Relaxed structures from a DFT study of NH2 adsorbed on bare α-MoO3(010)

They can include metastable forms and reference structures, such as a clean host or a free molecule. Learned potentials proposed many of the starting structures, and made any amorphous part.

A slab (H2Mo18NO54, net moment 1 μB), relaxed in r2SCAN+rVV10 with the first 27 atoms held:
75
Lattice="11.0355 0 0 0 11.7096 0 0 0 23" pbc="T T F"
O 2.753 3.767 5
O 6.432 3.767 5
O 10.111 3.767 5
O 2.753 7.671 5
O 6.432 7.671 5
O 10.111 7.671 5
O 2.753 11.574 5
O 6.432 11.574 5
O 10.111 11.574 5
Mo 2.754 3.602 6.657
Mo 6.432 3.602 6.657
Mo 10.111 3.602 6.657
Mo 2.754 7.505 6.657
Mo 6.432 7.505 6.657
Mo 10.111 7.505 6.657
Mo 2.754 11.409 6.657
Mo 6.432 11.409 6.657
Mo 10.111 11.409 6.657
O 2.754 1.868 6.876
O 6.432 1.868 6.876
O 10.111 1.868 6.876
O 2.754 5.771 6.876
O 6.432 5.771 6.876
O 10.111 5.771 6.876
O 2.754 9.674 6.876
O 6.432 9.674 6.876
O 10.111 9.674 6.876
O 0.916 3.881 7.224
O 4.59 3.898 7.188
O 8.277 3.896 7.186
O 0.916 7.793 7.207
O 4.591 7.803 7.182
O 8.276 7.803 7.184
O 4.587 11.708 7.153
O 8.275 11.705 7.151
O 0.909 11.698 7.31
O 2.812 11.702 8.93
O 6.419 0.014 9.002
O 10.045 -0.001 8.96
O 2.756 3.893 9.014
O 6.434 3.917 9.024
O 10.122 3.876 9.03
O 2.779 7.835 9.026
O 6.434 7.784 9.01
O 10.101 7.861 9.031
O 4.608 2.03 9.335
O 8.247 2.029 9.342
O 8.293 5.915 9.345
O 4.636 9.84 9.343
O 0.953 1.863 9.415
O 0.915 5.902 9.438
O 4.587 5.923 9.356
O 8.22 9.843 9.355
O 0.956 9.857 9.431
Mo 0.899 0.093 9.458
Mo 4.581 0.286 9.54
Mo 8.256 0.282 9.568
Mo 0.922 4.121 9.566
Mo 4.598 4.184 9.564
Mo 8.278 4.175 9.572
Mo 0.926 7.966 9.621
Mo 4.603 8.097 9.562
Mo 8.277 8.096 9.564
O 4.456 0.126 11.208
O 8.268 0.137 11.23
O 0.938 3.879 11.219
O 4.574 4.012 11.225
O 8.283 4.027 11.232
O 4.581 7.947 11.226
O 8.285 7.931 11.224
O 0.18 0.009 11.28
O 0.915 7.923 11.283
N 1.542 0.062 11.439
H 1.942 10.915 11.822
H 1.865 0.921 11.884

A slab (H2Mo18NO54, net moment 1 μB), relaxed in r2SCAN+rVV10 with the first 27 atoms held:
75
Lattice="11.0355 0 0 0 11.7096 0 0 0 23" pbc="T T F"
O 2.753 3.767 5
O 6.432 3.767 5
O 10.111 3.767 5
O 2.753 7.671 5
O 6.432 7.671 5
O 10.111 7.671 5
O 2.753 11.574 5
O 6.432 11.574 5
O 10.111 11.574 5
Mo 2.754 3.602 6.657
Mo 6.432 3.602 6.657
Mo 10.111 3.602 6.657
Mo 2.754 7.505 6.657
Mo 6.432 7.505 6.657
Mo 10.111 7.505 6.657
Mo 2.754 11.409 6.657
Mo 6.432 11.409 6.657
Mo 10.111 11.409 6.657
O 2.754 1.868 6.876
O 6.432 1.868 6.876
O 10.111 1.868 6.876
O 2.754 5.771 6.876
O 6.432 5.771 6.876
O 10.111 5.771 6.876
O 2.754 9.674 6.876
O 6.432 9.674 6.876
O 10.111 9.674 6.876
O 0.92 3.895 7.187
O 4.593 3.877 7.23
O 8.267 3.897 7.186
O 0.918 7.804 7.183
O 4.593 7.794 7.205
O 8.268 7.804 7.182
O 0.922 11.705 7.161
O 8.265 11.705 7.159
O 4.592 11.705 7.277
O 10.107 0.018 9.006
O 2.764 3.882 9.03
O 6.425 3.883 9.017
O 10.111 3.912 9.027
O 6.452 7.85 9.027
O 10.111 7.786 9.006
O 2.736 7.852 9.029
O 2.706 11.701 8.996
O 6.478 11.698 8.98
O 0.899 2.029 9.343
O 8.283 2.028 9.333
O 0.929 5.915 9.344
O 8.258 5.915 9.348
Mo 4.588 0.08 9.449
O 4.593 5.904 9.41
O 0.868 9.844 9.358
O 8.317 9.845 9.358
O 4.597 9.854 9.442
O 4.593 1.859 9.472
Mo 0.902 0.282 9.574
Mo 8.272 0.283 9.565
Mo 4.596 4.13 9.563
Mo 0.916 4.176 9.572
Mo 8.271 4.176 9.566
Mo 4.595 7.964 9.623
Mo 0.913 8.096 9.564
Mo 8.275 8.097 9.564
O 0.922 0.14 11.236
O 8.218 0.147 11.23
O 4.618 3.924 11.226
O 0.926 4.027 11.233
O 8.249 4.016 11.227
O 0.919 7.927 11.223
O 8.268 7.929 11.224
O 4.613 0.02 11.303
O 4.594 7.889 11.279
H 4.716 1.905 11.858
N 4.451 0.992 12.233
H 4.975 0.722 13.058
